Relaxed crystal structures

CoIrSi (Pnma), relaxed in r2SCAN:
{"group": "Pnma", "cell": {"a": 5.058, "b": 3.897, "c": 7.431}, "sites": [["Co", "4c", 0.0308, 0.25, 0.2202], ["Ir", "4c", 0.1833, 0.25, 0.5614], ["Si", "4c", 0.1886, 0.25, 0.8915]]}

ReCoSi (Pnma), relaxed in r2SCAN:
{"group": "Pnma", "cell": {"a": 5.689, "b": 3.757, "c": 6.725}, "sites": [["Re", "4c", 0.0274, 0.25, 0.1784], ["Co", "4c", 0.1445, 0.25, 0.5604], ["Si", "4c", 0.2608, 0.25, 0.8787]]}

CoOsP (Pnma), relaxed in r2SCAN:
{"group": "Pnma", "cell": {"a": 5.688, "b": 3.741, "c": 6.618}, "sites": [["Os", "4c", 0.0296, 0.25, 0.1636], ["Co", "4c", 0.1368, 0.25, 0.5676], ["P", "4c", 0.2601, 0.25, 0.8769]]}

CoOsP (Pnma), relaxed in r2SCAN:
{"group": "Pnma", "cell": {"a": 6.125, "b": 3.775, "c": 6.697}, "sites": [["Co", "4c", 0.0283, 0.25, 0.1502], ["Os", "4c", 0.1495, 0.25, 0.5655], ["P", "4c", 0.264, 0.25, 0.8844]]}

CoIrSi (Pnma), relaxed in r2SCAN:
{"group": "Pnma", "cell": {"a": 5.341, "b": 3.8, "c": 7.113}, "sites": [["Ir", "4c", 0.0264, 0.25, 0.2024], ["Co", "4c", 0.1615, 0.25, 0.5663], ["Si", "4c", 0.2356, 0.25, 0.8925]]}
